Relaxed crystal structures

Pd5Se (C2/m), relaxed in r2SCAN:
{"group": "C2/m", "cell": {"a": 9.22, "b": 4.381, "c": 5.435, "beta": 122.8}, "sites": [["Pd", "2a", 0, 0, 0], ["Pd", "4i", 0.3076, 0, 0.6737], ["Pd", "4i", 0.3586, 0, 0.2065], ["Se", "2c", 0, 0, 0.5]]}

Pd7Se2 (P21/c), relaxed in r2SCAN:
{"group": "P2_1/c", "cell": {"a": 5.596, "b": 5.372, "c": 9.485, "beta": 93.62}, "sites": [["Pd", "2a", 0, 0, 0], ["Pd", "4e", 0.0708, 0.1547, 0.2926], ["Pd", "4e", 0.2955, 0.0816, 0.5738], ["Pd", "4e", 0.4696, 0.5985, 0.6498], ["Se", "4e", 0.2733, 0.7281, 0.8787]]}

Pd4Se (P-421c), relaxed in r2SCAN:
{"group": "P-42_1c", "cell": {"a": 5.272, "c": 5.691}, "sites": [["Pd", "8e", 0.1296, 0.2681, 0.3441], ["Se", "2a", 0, 0, 0]]}

Pd13Se2 (P-1), relaxed in r2SCAN:
{"group": "P-1", "cell": {"a": 4.947, "b": 6.478, "c": 7.861, "alpha": 69.96, "beta": 79.37, "gamma": 81.99}, "sites": [["Pd", "1a", 0, 0, 0], ["Pd", "2i", 0.0363, 0.4227, 0.7149], ["Pd", "2i", 0.2357, 0.1925, 0.1985], ["Pd", "2i", 0.2512, 0.5955, 0.9392], ["Pd", "2i", 0.2732, 0.0014, 0.6627], ["Pd", "2i", 0.4552, 0.3752, 0.4007], ["Pd", "2i", 0.4836, 0.7934, 0.1352], ["Se", "2i", 0.1855, 0.8016, 0.4124]]}

Pd3Se2 (R32), relaxed in r2SCAN:
{"group": "R32", "cell": {"a": 6.458, "c": 7.854}, "sites": [["Pd", "9d", 0.2504, 0, 0], ["Se", "6c", 0, 0, 0.2528]]}

PdSe (P42/m), relaxed in r2SCAN:
{"group": "P4_2/m", "cell": {"a": 6.789, "c": 6.96}, "sites": [["Pd", "2c", 0, 0.5, 0], ["Pd", "2e", 0, 0, 0.25], ["Pd", "4j", 0.4683, 0.2599, 0], ["Se", "8k", 0.1935, 0.3077, 0.229]]}
